Relaxed structures from a DFT study of interstitial H in amorphous In-Zn oxide (In:Zn = 1:2)

They can include metastable forms and reference structures, such as a clean host or a free molecule. Learned potentials proposed many of the starting structures, and made any amorphous part.

A periodic cell (HIn24O84Zn48, charge +1), relaxed in r2SCAN:
157
Lattice="12.4766 0 0 0 12.4766 0 0 0 12.4766" pbc="T T T"
O 9.532 9.132 0.139
O 8.667 0.633 0.213
O 2.739 9.875 0.209
O 11.214 11.443 0.171
In 0.772 10.589 0.533
O 11.943 6.467 0.688
In 6.649 12.398 0.709
In 7.334 9.149 0.792
O 11.675 2.201 0.859
Zn 10.533 5.165 1.046
O 9.223 6.534 0.976
Zn 9.398 2.318 1.149
O 5.218 9.296 1.248
O 1.639 4.322 1.28
In 7.398 5.623 1.346
O 4.498 12.222 1.342
Zn 10.749 8.001 1.376
O 4.486 3.023 1.612
O 0.091 8.956 1.648
In 9.69 11.629 1.553
In 3.547 5.038 1.699
O 2.903 7.097 1.719
Zn 3.731 10.48 1.826
O 5.463 5.85 1.946
Zn 0.911 7.093 1.86
O 8.107 3.695 2.017
O 7.792 10.897 1.974
In 0.075 3.499 2.228
O 0.938 11.739 2.427
O 9.929 1.038 2.639
O 6.705 1.081 2.585
Zn 6.232 3.015 2.567
In 4.954 7.748 2.609
O 7.174 8.127 2.775
O 10.924 4.581 2.882
Zn 3.077 2.388 3.096
In 11.911 0.456 3.234
Zn 5.183 0.076 3.281
O 1.012 2.054 3.349
O 10.635 7.91 3.36
O 10.759 11.022 3.375
Zn 12.026 9.48 3.472
O 3.2 9.94 3.62
Zn 7.205 9.977 3.649
Zn 8.24 1.065 3.738
Zn 9.022 4.101 3.705
O 3.17 4.261 3.733
O 0.889 6.806 3.797
Zn 8.755 7.608 3.869
Zn 2.145 11.654 3.932
O 3.526 0.728 4.018
O 6.331 4.036 4.178
In 11.34 6.196 4.443
O 4.2 7.02 4.378
Zn 2.238 8.269 4.411
O 5.911 11.094 4.478
Zn 4.818 5.053 4.579
Zn 1.766 5.256 4.558
O 9.139 5.816 4.665
O 8.71 2.637 4.931
O 8.456 9.236 4.968
Zn 9.623 10.803 4.96
O 0.643 9.41 5.11
Zn 0.663 2.536 5.225
Zn 4.415 10.155 5.23
O 11.72 1.097 5.289
O 0.007 4.417 5.257
O 8.491 12.366 5.303
Zn 6.811 2.976 5.687
Zn 9.85 1.362 5.805
O 1.736 12.022 5.88
In 3.744 0.948 6.137
O 5.798 1.399 6.051
O 2.3 2.551 6.294
O 2.321 5.979 6.266
O 3.352 8.901 6.253
Zn 8.524 5.319 6.438
Zn 4.275 6.935 6.364
O 11.423 7.118 6.424
Zn 11.575 9.038 6.399
In 6.667 12.015 6.487
Zn 12.277 12.101 6.463
O 4.749 4.964 6.644
O 10.811 10.809 6.58
Zn 7.687 8.754 6.658
O 4.504 11.486 6.78
In 1.859 10.21 6.941
Zn 2.972 4.264 7.008
Zn 11.779 4.266 7.031
O 5.9 7.936 7.215
O 7.381 3.945 7.322
In 0.998 7.022 7.379
O 8.575 7.089 7.408
O 7.853 10.531 7.522
O 9.986 4.491 7.602
O 9.749 1.107 7.734
Zn 1.476 1.482 7.839
O 0.446 8.961 7.935
Zn 9.532 11.556 7.895
O 0.055 2.803 8.144
Zn 8.884 2.9 8.06
Zn 4.332 8.742 8.188
Zn 5.71 4.412 8.263
O 0.268 0.01 8.387
O 3.308 1.092 8.355
O 12.341 5.715 8.533
In 10.326 6.488 8.496
O 2.817 7.561 8.554
Zn 11.355 1.365 8.805
O 6.407 12.38 8.788
In 7.027 7.134 8.88
In 4.282 11.741 8.925
O 2.705 4.338 9.011
O 2.457 10.553 8.969
Zn 0.782 4.181 9.299
O 5.25 9.847 9.44
Zn 3.502 2.586 9.547
Zn 6.529 1.56 9.64
O 5.486 5.942 9.557
O 5.39 3.096 9.699
Zn 1.416 8.818 9.734
In 7.295 10.553 9.668
O 8.353 2.273 9.897
O 8.604 5.814 9.926
O 8.044 8.612 9.927
O 9.404 11.36 9.923
In 3.31 6.202 10.039
Zn 1.091 11.612 9.966
O 10.832 7.558 10.356
O 11.098 1.446 10.69
Zn 9.281 0.699 10.843
O 0.217 10.003 10.83
In 8.195 4.053 10.901
O 1.583 7.245 10.963
In 10.645 9.995 11.012
O 4.256 11.946 11.011
O 0.296 4.425 11.126
H 5.226 0.499 11.326
Zn 12.323 6.48 11.252
O 4.277 7.793 11.299
In 8.97 7.34 11.406
O 3.053 2.269 11.467
Zn 11.416 3.166 11.536
In 4.666 9.884 11.543
O 5.938 1.221 11.636
Zn 5.54 6.294 11.607
O 6.732 10.658 11.807
O 1.337 12.359 11.807
Zn 1.97 3.826 11.939
O 3.739 5.002 11.872
In 4.966 3.153 11.97
O 6.599 4.508 12.104
Zn 12.13 0.694 12.208
Zn 3.154 0.41 12.306
O 9.761 3.843 12.253
O 7.032 7.285 12.324
Zn 2.695 7.898 12.459

A periodic cell (HIn24O84Zn48, charge +1), relaxed in HSE06:
157
Lattice="12.4766 0 0 0 12.4766 0 0 0 12.4766" pbc="T T T"
O 9.545 9.116 0.087
O 8.653 0.649 0.229
O 2.722 9.867 0.218
O 11.196 11.48 0.232
In 0.77 10.604 0.559
O 11.986 6.444 0.712
In 6.639 12.385 0.715
In 7.34 9.136 0.768
O 11.661 2.236 0.855
O 9.239 6.535 0.912
Zn 9.401 2.344 1.146
Zn 10.538 5.168 1.051
O 1.697 4.201 1.311
In 7.426 5.628 1.285
Zn 10.755 7.976 1.347
O 5.219 9.265 1.255
O 4.514 12.195 1.352
O 4.51 3.034 1.592
O 0.07 8.977 1.644
In 9.658 11.688 1.591
In 3.563 5.029 1.696
O 2.901 7.07 1.719
O 5.477 5.866 1.801
Zn 3.739 10.453 1.826
Zn 0.916 7.135 1.891
O 7.79 10.883 1.949
O 8.123 3.728 2.004
In 0.072 3.497 2.233
O 0.892 11.76 2.444
Zn 6.25 3.007 2.538
O 6.711 1.066 2.585
In 5 7.706 2.596
O 9.931 1.073 2.655
O 7.209 8.119 2.728
O 10.944 4.591 2.88
Zn 3.059 2.419 3.102
Zn 5.177 0.074 3.287
In 11.885 0.463 3.266
O 10.63 7.891 3.338
O 0.982 2.052 3.357
Zn 11.934 9.51 3.446
O 10.694 11.056 3.389
O 3.149 9.985 3.614
Zn 7.192 9.962 3.626
Zn 9 4.104 3.718
O 3.196 4.288 3.728
Zn 8.232 1.079 3.758
O 0.899 6.877 3.835
Zn 8.756 7.607 3.87
Zn 2.124 11.7 3.939
O 3.523 0.751 4.023
O 6.362 3.979 4.171
In 11.343 6.203 4.447
O 4.468 6.961 4.392
Zn 2.069 8.442 4.427
Zn 1.798 5.309 4.543
O 5.892 11.065 4.479
Zn 4.884 5.025 4.603
O 9.153 5.817 4.667
O 8.723 2.632 4.947
O 8.428 9.23 4.966
Zn 9.588 10.803 4.999
O 0.525 9.547 5.099
Zn 0.67 2.542 5.227
O 0.029 4.434 5.232
Zn 4.385 10.128 5.217
O 11.724 1.081 5.307
O 8.463 12.371 5.321
Zn 6.811 2.942 5.704
Zn 9.85 1.347 5.819
O 1.747 12.02 5.917
In 3.74 0.927 6.142
O 5.784 1.363 6.064
O 3.246 8.862 6.155
O 2.313 2.535 6.291
O 2.344 5.977 6.262
Zn 4.268 6.944 6.34
Zn 8.527 5.317 6.44
O 11.442 7.126 6.418
Zn 11.577 9.051 6.428
In 6.637 11.987 6.484
Zn 12.266 12.06 6.463
O 10.77 10.807 6.617
O 4.759 4.946 6.654
Zn 7.687 8.752 6.673
O 4.476 11.448 6.79
Zn 2.983 4.258 7.003
Zn 11.804 4.267 7.014
In 1.906 10.231 6.989
O 5.888 7.948 7.248
O 7.383 3.937 7.32
In 1.027 7.021 7.362
O 8.581 7.082 7.407
O 7.828 10.541 7.528
O 10.003 4.488 7.588
O 9.753 1.119 7.749
Zn 1.477 1.453 7.818
O 0.489 8.954 7.917
Zn 9.497 11.579 7.911
O 0.069 2.79 8.128
Zn 8.89 2.91 8.06
Zn 5.713 4.418 8.273
Zn 4.366 8.679 8.285
O 3.309 1.073 8.356
O 0.269 12.469 8.392
O 12.379 5.687 8.463
In 10.347 6.452 8.472
O 2.838 7.54 8.545
Zn 11.375 1.362 8.806
O 6.389 12.371 8.799
In 7.044 7.118 8.88
In 4.281 11.737 8.94
O 2.72 4.331 9.011
O 2.458 10.543 9.006
Zn 0.798 4.175 9.278
Zn 3.514 2.576 9.541
O 5.246 9.862 9.468
Zn 6.531 1.557 9.642
O 5.485 5.959 9.559
O 5.393 3.09 9.703
In 7.278 10.546 9.672
Zn 1.363 8.813 9.752
O 8.344 2.293 9.898
O 8.568 5.805 9.899
O 8.054 8.619 9.888
O 9.362 11.397 9.946
In 3.313 6.192 10.037
Zn 1.079 11.605 9.983
O 10.853 7.393 10.322
O 11.103 1.439 10.694
O 0.155 10.019 10.842
Zn 9.267 0.747 10.857
In 8.198 4.069 10.89
O 1.589 7.245 10.953
O 4.249 11.928 11.019
O 0.322 4.393 11.111
In 10.611 10.143 11.085
H 5.241 0.522 11.34
Zn 12.343 6.438 11.267
In 9 7.35 11.346
O 4.278 7.807 11.287
O 3.077 2.257 11.461
Zn 11.412 3.171 11.526
O 5.94 1.219 11.65
Zn 5.538 6.31 11.623
In 4.658 9.89 11.559
O 6.723 10.649 11.812
O 1.321 12.351 11.832
Zn 1.986 3.809 11.943
O 3.73 5.001 11.856
In 4.968 3.164 11.959
O 6.609 4.493 12.083
Zn 12.128 0.715 12.237
O 9.761 3.859 12.229
Zn 3.155 0.407 12.293
O 7.067 7.297 12.271
Zn 2.714 7.886 12.458

A periodic cell (HIn24O84Zn48, charge +1), relaxed in r2SCAN:
157
Lattice="12.4766 0 0 0 12.4766 0 0 0 12.4766" pbc="T T T"
O 9.521 9.137 0.15
O 8.741 0.591 0.208
O 2.725 9.858 0.223
O 11.236 11.419 0.159
In 0.774 10.586 0.502
In 6.649 0.012 0.635
O 11.913 6.464 0.681
O 11.698 2.204 0.823
In 7.329 9.205 0.798
Zn 10.509 5.151 1.032
O 9.201 6.526 0.986
Zn 9.399 2.303 1.113
O 4.307 12.308 1.196
O 1.603 4.397 1.279
O 5.21 9.367 1.256
In 7.366 5.655 1.367
Zn 10.743 8 1.366
In 9.703 11.603 1.533
O 4.436 3.017 1.639
O 0.092 8.949 1.63
In 3.534 5.052 1.708
O 2.906 7.116 1.724
Zn 0.898 7.072 1.842
Zn 3.689 10.484 1.823
H 4.17 0.468 1.914
O 8.086 3.692 1.994
O 5.45 5.848 2.042
O 7.781 10.938 1.982
In 0.075 3.486 2.211
O 0.969 11.733 2.408
Zn 6.226 3.014 2.514
O 9.97 1.037 2.611
O 6.698 1.059 2.591
In 4.944 7.786 2.598
O 7.163 8.147 2.777
O 10.918 4.565 2.868
In 11.937 0.438 3.22
Zn 3.074 2.417 3.159
O 1.027 2.056 3.35
O 10.629 7.905 3.346
O 10.775 11.015 3.365
Zn 12.036 9.461 3.456
O 3.25 9.934 3.627
Zn 7.259 9.983 3.649
Zn 8.315 1.068 3.691
Zn 9.022 4.091 3.673
O 3.153 4.284 3.746
O 0.874 6.798 3.779
Zn 5.544 0.32 3.929
O 3.611 0.695 3.941
Zn 8.75 7.599 3.859
Zn 2.186 11.631 3.9
O 6.287 3.982 4.162
In 11.325 6.186 4.421
O 4.176 7.052 4.371
Zn 2.264 8.234 4.397
Zn 4.826 5.076 4.545
Zn 1.738 5.258 4.561
O 9.119 5.801 4.648
O 6.005 11.01 4.628
O 8.719 2.627 4.903
O 8.502 9.219 4.977
Zn 9.638 10.811 4.956
O 0.664 9.392 5.092
Zn 0.638 2.539 5.225
O 11.72 1.088 5.271
O 12.466 4.411 5.258
Zn 4.446 10.117 5.26
O 8.491 12.367 5.291
Zn 6.817 2.94 5.654
O 5.785 1.272 5.77
Zn 9.848 1.355 5.804
O 1.769 12.014 5.836
In 3.663 0.887 6.138
O 2.297 2.542 6.271
O 2.313 5.983 6.261
O 3.357 8.893 6.265
Zn 8.516 5.291 6.425
Zn 4.283 6.925 6.355
O 11.416 7.098 6.391
Zn 11.561 9.014 6.371
Zn 12.296 12.109 6.444
O 4.755 4.961 6.625
Zn 7.696 8.735 6.645
O 10.838 10.803 6.564
In 6.712 11.981 6.585
O 4.516 11.494 6.799
In 1.835 10.183 6.906
Zn 2.977 4.264 6.979
Zn 11.746 4.277 7.027
O 5.904 7.932 7.19
O 7.361 3.891 7.275
In 0.97 7.007 7.367
O 8.564 7.058 7.41
O 9.954 4.466 7.61
O 7.9 10.497 7.554
O 9.746 1.082 7.722
Zn 1.48 1.521 7.877
O 0.419 8.946 7.914
Zn 9.584 11.526 7.913
O 0.048 2.815 8.131
Zn 8.848 2.87 8.082
Zn 5.717 4.391 8.25
Zn 4.318 8.731 8.176
O 0.273 0.022 8.349
O 3.316 1.099 8.341
O 12.304 5.714 8.529
In 10.28 6.448 8.536
O 2.792 7.561 8.557
Zn 11.35 1.371 8.781
O 6.424 12.397 8.794
In 7.011 7.138 8.873
O 2.444 10.534 8.915
In 4.284 11.72 8.926
O 2.689 4.352 8.978
Zn 0.772 4.193 9.292
O 5.283 9.809 9.411
Zn 3.538 2.624 9.506
O 5.46 5.946 9.527
O 5.411 3.09 9.686
Zn 1.416 8.795 9.707
In 7.305 10.546 9.683
Zn 6.468 1.459 9.9
O 8.345 2.253 9.886
O 8.036 8.596 9.941
O 9.419 11.34 9.926
Zn 1.065 11.572 9.913
O 8.56 5.78 9.955
In 3.298 6.194 10.032
O 10.796 7.546 10.374
O 11.095 1.452 10.661
Zn 9.281 0.701 10.82
O 0.213 9.967 10.8
In 8.111 3.996 10.934
O 1.57 7.228 10.962
In 10.644 9.957 11.008
O 4.218 11.83 10.967
O 0.268 4.437 11.111
Zn 12.301 6.481 11.25
O 4.261 7.786 11.299
O 3.019 2.332 11.403
In 8.931 7.319 11.427
Zn 11.391 3.171 11.51
In 4.66 9.861 11.519
Zn 5.556 6.329 11.568
O 1.298 12.346 11.726
O 6.204 1.556 11.838
O 6.725 10.705 11.81
Zn 1.944 3.874 11.941
O 3.709 5.014 11.884
Zn 3.127 0.468 12.012
In 4.949 3.185 11.989
O 6.556 4.622 12.111
Zn 12.111 0.686 12.174
O 9.734 3.828 12.243
O 7 7.345 12.362
Zn 2.67 7.891 12.454

A periodic cell (HIn24O84Zn48, charge +1), relaxed in HSE06:
157
Lattice="12.4766 0 0 0 12.4766 0 0 0 12.4766" pbc="T T T"
O 9.518 9.126 0.124
O 8.735 0.597 0.218
O 2.715 9.854 0.227
O 11.223 11.426 0.189
In 0.774 10.594 0.511
In 6.652 0.012 0.637
O 11.927 6.46 0.687
O 11.688 2.217 0.818
In 7.317 9.198 0.79
Zn 10.505 5.163 1.039
O 9.193 6.525 0.959
Zn 9.406 2.313 1.112
O 4.313 12.291 1.203
O 1.63 4.332 1.287
In 7.372 5.646 1.335
O 5.204 9.335 1.259
Zn 10.745 7.994 1.353
O 4.446 3.026 1.629
O 0.087 8.963 1.62
In 9.693 11.627 1.554
In 3.538 5.044 1.701
O 2.905 7.093 1.707
Zn 3.697 10.461 1.82
H 4.17 0.444 1.918
Zn 0.899 7.093 1.854
O 8.098 3.709 1.996
O 5.459 5.839 1.997
O 7.786 10.926 1.963
In 0.075 3.476 2.201
O 0.943 11.734 2.428
Zn 6.235 3.014 2.509
O 9.978 1.041 2.617
O 6.701 1.051 2.593
In 4.964 7.752 2.587
O 7.166 8.148 2.767
O 10.942 4.568 2.861
In 11.925 0.431 3.243
Zn 3.063 2.424 3.152
O 1.003 2.052 3.347
O 10.634 7.898 3.335
Zn 12.024 9.475 3.444
O 10.753 11.024 3.373
O 3.241 9.956 3.632
Zn 7.251 9.978 3.64
Zn 8.317 1.074 3.699
Zn 9.036 4.095 3.678
O 3.149 4.291 3.735
O 0.878 6.817 3.784
Zn 5.541 0.324 3.938
Zn 8.758 7.604 3.858
Zn 2.175 11.642 3.913
O 3.608 0.707 3.952
O 6.279 3.968 4.16
In 11.336 6.195 4.418
O 4.209 7.051 4.362
Zn 2.261 8.262 4.403
Zn 4.818 5.055 4.557
Zn 1.738 5.273 4.557
O 9.137 5.804 4.65
O 6.008 11.011 4.631
O 8.728 2.627 4.904
O 8.49 9.218 4.976
Zn 9.626 10.811 4.978
O 0.656 9.42 5.086
Zn 0.638 2.542 5.221
O 11.721 1.077 5.279
O 12.465 4.412 5.251
Zn 4.44 10.127 5.253
O 8.482 12.371 5.302
Zn 6.821 2.939 5.651
O 5.784 1.266 5.782
Zn 9.846 1.347 5.813
O 1.769 12.004 5.86
In 3.667 0.887 6.142
O 2.304 2.533 6.265
O 2.309 5.983 6.258
Zn 4.287 6.924 6.347
O 3.355 8.893 6.257
Zn 8.534 5.302 6.433
O 11.44 7.095 6.373
Zn 11.583 9.013 6.371
Zn 12.288 12.096 6.456
O 4.749 4.958 6.625
O 10.827 10.794 6.581
In 6.699 11.978 6.588
Zn 7.708 8.739 6.659
O 4.513 11.499 6.799
In 1.852 10.177 6.91
Zn 2.97 4.268 6.984
Zn 11.749 4.291 7.024
O 5.91 7.929 7.204
O 7.364 3.898 7.267
In 0.976 7.002 7.363
O 8.579 7.061 7.43
O 9.959 4.472 7.626
O 7.886 10.511 7.558
O 9.75 1.094 7.733
Zn 1.481 1.51 7.861
O 0.444 8.936 7.901
Zn 9.571 11.534 7.923
O 0.059 2.821 8.12
Zn 8.839 2.878 8.088
Zn 5.721 4.397 8.25
Zn 4.325 8.724 8.187
O 3.318 1.097 8.337
O 0.272 0.026 8.357
O 12.308 5.716 8.509
O 2.804 7.543 8.545
In 10.278 6.428 8.556
Zn 11.363 1.385 8.782
O 6.413 12.393 8.801
In 7.016 7.139 8.874
O 2.439 10.531 8.912
In 4.278 11.72 8.923
O 2.695 4.354 8.982
Zn 0.776 4.202 9.282
O 5.276 9.823 9.412
Zn 3.546 2.623 9.508
O 5.468 5.957 9.523
O 5.412 3.093 9.685
Zn 1.397 8.794 9.707
In 7.288 10.545 9.684
Zn 6.465 1.465 9.903
O 8.337 2.272 9.898
O 8.018 8.601 9.935
O 9.398 11.344 9.941
Zn 1.061 11.565 9.918
O 8.544 5.783 9.957
In 3.305 6.197 10.025
O 10.79 7.487 10.368
O 11.094 1.452 10.662
Zn 9.277 0.719 10.827
O 0.178 9.975 10.802
In 8.124 4.011 10.935
O 1.578 7.23 10.949
In 10.629 10.015 11.045
O 4.185 11.808 10.955
O 0.282 4.421 11.104
Zn 12.313 6.473 11.256
O 4.268 7.798 11.28
O 3.038 2.326 11.404
In 8.93 7.332 11.409
Zn 11.39 3.174 11.509
In 4.652 9.863 11.512
Zn 5.556 6.328 11.566
O 1.286 12.338 11.742
O 6.178 1.535 11.842
O 6.706 10.701 11.816
Zn 1.959 3.869 11.937
O 3.72 5.016 11.871
Zn 3.126 0.463 12.011
In 4.955 3.182 11.987
O 6.565 4.605 12.101
Zn 12.101 0.687 12.182
O 9.736 3.839 12.235
O 7.007 7.346 12.349
Zn 2.69 7.888 12.444

A periodic cell (HIn24O84Zn48, charge +1), relaxed in r2SCAN:
157
Lattice="12.4766 0 0 0 12.4766 0 0 0 12.4766" pbc="T T T"
O 9.531 9.158 0.133
O 8.715 0.592 0.218
O 2.715 9.826 0.221
O 11.236 11.467 0.217
In 0.786 10.602 0.547
In 6.583 0 0.591
O 11.963 6.478 0.658
O 11.676 2.199 0.847
In 7.322 9.206 0.794
O 9.245 6.555 0.948
Zn 10.547 5.178 0.982
Zn 9.375 2.292 1.129
O 5.204 9.274 1.242
O 1.641 4.348 1.265
O 4.502 12.225 1.337
In 7.385 5.74 1.36
Zn 10.757 8.011 1.36
O 4.458 3.04 1.637
O 0.084 8.957 1.648
In 9.664 11.635 1.561
In 3.559 5.045 1.692
O 2.919 7.09 1.693
Zn 0.919 7.104 1.847
Zn 3.732 10.481 1.8
O 7.762 10.924 1.984
O 8.045 3.782 2.085
In 0.097 3.483 2.196
O 5.486 5.808 2.162
Zn 6.248 2.985 2.419
O 0.92 11.705 2.46
O 6.701 1.09 2.581
In 4.923 7.763 2.643
O 9.919 1.072 2.655
O 10.954 4.599 2.827
O 7.166 8.113 2.769
Zn 3.074 2.355 3.076
In 11.9 0.448 3.225
Zn 5.198 0.054 3.267
O 1.008 2.037 3.334
O 10.623 7.915 3.352
O 10.74 11.028 3.38
Zn 12.034 9.501 3.466
O 3.217 9.922 3.604
Zn 7.213 9.983 3.646
Zn 8.22 1.027 3.731
Zn 9.24 4.009 3.651
O 3.122 4.236 3.721
O 0.873 6.791 3.773
Zn 8.751 7.613 3.859
Zn 2.159 11.629 3.931
O 3.528 0.703 4.009
H 6.893 4.652 4.061
O 6.198 4.003 4.236
In 11.33 6.216 4.427
O 4.125 7.067 4.43
Zn 2.251 8.246 4.422
Zn 1.673 5.196 4.514
O 5.916 11.089 4.489
Zn 4.619 5.104 4.641
O 9.077 5.771 4.605
O 8.692 2.647 4.904
O 8.457 9.232 4.966
Zn 9.621 10.8 4.976
O 0.647 9.387 5.11
Zn 0.652 2.506 5.215
O 12.402 4.367 5.208
Zn 4.424 10.149 5.228
O 11.706 1.079 5.283
O 8.489 12.371 5.311
Zn 9.839 1.366 5.801
Zn 6.87 2.89 5.766
O 1.734 12.01 5.876
O 5.782 1.375 5.979
In 3.725 0.914 6.13
O 2.241 5.869 6.219
O 2.284 2.517 6.279
O 3.351 8.937 6.264
Zn 8.568 5.327 6.427
O 11.433 7.091 6.403
Zn 11.577 9.009 6.398
Zn 4.163 6.912 6.489
In 6.662 12.014 6.508
Zn 12.272 12.094 6.466
O 4.715 4.93 6.645
O 10.82 10.784 6.589
Zn 7.677 8.753 6.651
O 4.518 11.484 6.799
In 1.846 10.206 6.946
Zn 2.938 4.216 7.029
Zn 11.787 4.252 7.019
O 5.924 7.923 7.194
O 7.394 3.965 7.294
In 1.013 6.978 7.375
O 8.61 7.082 7.398
O 7.86 10.535 7.517
O 9.991 4.477 7.591
O 9.753 1.107 7.723
Zn 1.472 1.466 7.842
O 0.469 8.904 7.937
Zn 9.534 11.561 7.893
O 0.05 2.783 8.131
Zn 8.885 2.912 8.1
Zn 4.359 8.78 8.163
O 3.3 1.07 8.347
Zn 5.716 4.374 8.252
O 2.991 7.376 8.351
O 0.278 12.461 8.393
O 12.344 5.677 8.514
In 10.324 6.447 8.525
Zn 11.356 1.343 8.801
O 6.421 12.4 8.813
In 7.046 7.12 8.851
In 4.3 11.74 8.949
O 2.692 4.298 9.02
O 2.45 10.497 8.974
Zn 0.77 4.146 9.307
O 5.279 9.833 9.423
Zn 3.528 2.554 9.547
O 5.512 5.921 9.533
O 5.397 3.083 9.68
Zn 1.328 8.863 9.748
In 7.3 10.556 9.664
Zn 6.486 1.473 9.884
O 8.362 2.292 9.887
O 8.053 8.608 9.906
O 9.394 11.39 9.919
O 8.579 5.781 9.953
In 3.338 6.174 9.995
Zn 1.147 11.632 9.992
O 10.842 7.498 10.348
O 11.108 1.442 10.685
Zn 9.267 0.74 10.838
O 0.184 10.043 10.842
O 1.599 7.261 10.854
In 8.1 4.02 10.952
O 4.202 11.846 10.999
O 0.271 4.415 11.127
In 10.626 10.092 11.058
Zn 12.341 6.47 11.222
O 4.274 7.784 11.256
In 8.973 7.358 11.388
O 3.056 2.282 11.461
Zn 11.374 3.166 11.533
Zn 5.586 6.351 11.535
In 4.654 9.871 11.527
O 6.259 1.609 11.828
O 6.73 10.68 11.792
O 1.37 12.37 11.823
Zn 1.964 3.831 11.926
O 3.711 5.018 11.87
In 4.961 3.2 11.966
O 6.556 4.648 12.143
Zn 3.252 0.437 12.244
Zn 12.159 0.703 12.197
O 9.709 3.81 12.286
O 7.032 7.351 12.337
Zn 2.693 7.868 12.417

A periodic cell (HIn24O84Zn48, charge +1), relaxed in HSE06:
157
Lattice="12.4766 0 0 0 12.4766 0 0 0 12.4766" pbc="T T T"
O 9.535 9.146 0.1
O 8.708 0.599 0.232
O 2.702 9.822 0.224
O 11.223 11.488 0.266
In 0.787 10.613 0.565
In 6.578 12.469 0.594
O 11.978 6.468 0.667
O 11.663 2.223 0.84
In 7.311 9.195 0.784
O 9.238 6.558 0.919
Zn 10.539 5.188 0.995
Zn 9.385 2.301 1.126
O 5.198 9.242 1.24
O 1.667 4.279 1.277
In 7.391 5.736 1.33
Zn 10.762 8.003 1.343
O 4.516 12.203 1.342
O 4.468 3.049 1.627
O 0.077 8.971 1.641
In 9.649 11.668 1.596
In 3.561 5.037 1.681
O 2.914 7.068 1.677
Zn 3.74 10.457 1.796
Zn 0.917 7.121 1.861
O 7.768 10.906 1.965
O 8.053 3.801 2.086
O 5.493 5.805 2.116
In 0.093 3.475 2.192
Zn 6.257 2.985 2.409
O 0.902 11.712 2.478
O 6.707 1.088 2.581
In 4.939 7.734 2.632
O 9.932 1.081 2.666
O 10.971 4.598 2.826
O 7.167 8.112 2.758
Zn 3.062 2.368 3.078
Zn 5.196 0.056 3.266
In 11.892 0.439 3.255
O 0.983 2.034 3.334
O 10.627 7.905 3.339
O 10.721 11.037 3.394
Zn 12.018 9.507 3.459
O 3.211 9.946 3.609
Zn 7.206 9.977 3.635
Zn 8.22 1.042 3.742
Zn 9.247 4.021 3.657
O 3.121 4.249 3.711
O 0.875 6.811 3.781
Zn 8.757 7.618 3.856
Zn 2.153 11.641 3.945
O 3.531 0.718 4.019
H 6.891 4.647 4.042
O 6.199 4.005 4.225
In 11.34 6.226 4.427
O 4.16 7.069 4.422
Zn 2.25 8.276 4.433
Zn 1.674 5.213 4.51
O 5.921 11.088 4.491
Zn 4.617 5.099 4.641
O 9.096 5.776 4.609
O 8.698 2.651 4.906
O 8.447 9.231 4.964
Zn 9.609 10.801 5
O 0.635 9.409 5.109
Zn 0.655 2.505 5.214
O 12.406 4.366 5.197
Zn 4.418 10.16 5.225
O 11.706 1.069 5.295
O 8.481 12.378 5.321
Zn 9.837 1.363 5.81
Zn 6.866 2.898 5.761
O 1.73 11.997 5.902
O 5.787 1.374 5.995
In 3.739 0.918 6.134
O 2.244 5.869 6.214
O 2.296 2.506 6.272
O 3.345 8.938 6.258
Zn 8.578 5.334 6.431
O 11.451 7.086 6.393
Zn 11.597 9.006 6.405
Zn 4.17 6.904 6.49
In 6.653 12.013 6.507
Zn 12.263 12.078 6.478
O 4.716 4.92 6.639
O 10.807 10.774 6.609
Zn 7.691 8.758 6.663
O 4.518 11.491 6.799
Zn 2.938 4.216 7.028
Zn 11.792 4.255 7.011
In 1.861 10.2 6.958
O 5.936 7.923 7.208
O 7.394 3.968 7.287
In 1.027 6.969 7.374
O 8.624 7.081 7.411
O 7.847 10.551 7.52
O 9.995 4.475 7.597
O 9.755 1.119 7.734
Zn 1.478 1.445 7.825
O 0.493 8.887 7.928
Zn 9.52 11.572 7.905
O 0.066 2.779 8.115
Zn 8.873 2.918 8.105
Zn 4.369 8.766 8.172
O 3.306 1.067 8.346
Zn 5.72 4.383 8.255
O 3.015 7.349 8.331
O 0.275 12.462 8.402
O 12.358 5.663 8.48
In 10.33 6.418 8.524
Zn 11.371 1.354 8.803
O 6.407 12.395 8.827
In 7.056 7.121 8.851
In 4.294 11.737 8.947
O 2.703 4.3 9.02
O 2.439 10.496 8.976
Zn 0.782 4.145 9.29
O 5.269 9.843 9.424
Zn 3.539 2.555 9.546
O 5.518 5.935 9.527
O 5.4 3.089 9.683
In 7.28 10.555 9.664
Zn 1.271 8.868 9.764
Zn 6.479 1.478 9.889
O 8.349 2.314 9.899
O 8.552 5.785 9.947
O 8.044 8.616 9.894
O 9.365 11.41 9.937
In 3.344 6.178 9.989
Zn 1.143 11.628 10
O 10.843 7.391 10.334
O 11.106 1.439 10.688
Zn 9.256 0.771 10.847
O 1.603 7.26 10.838
O 0.134 10.059 10.851
In 8.11 4.042 10.951
O 4.17 11.819 10.988
O 0.291 4.389 11.114
In 10.598 10.194 11.113
Zn 12.357 6.439 11.23
O 4.277 7.791 11.241
In 8.982 7.37 11.361
O 3.076 2.275 11.458
Zn 11.37 3.17 11.526
Zn 5.589 6.351 11.529
In 4.645 9.868 11.52
O 6.226 1.583 11.832
O 6.712 10.671 11.796
O 1.355 12.363 11.842
Zn 1.98 3.821 11.925
O 3.72 5.019 11.859
In 4.967 3.199 11.963
O 6.564 4.634 12.135
Zn 3.255 0.431 12.232
Zn 12.152 0.713 12.214
O 9.71 3.824 12.274
O 7.044 7.351 12.319
Zn 2.708 7.865 12.406
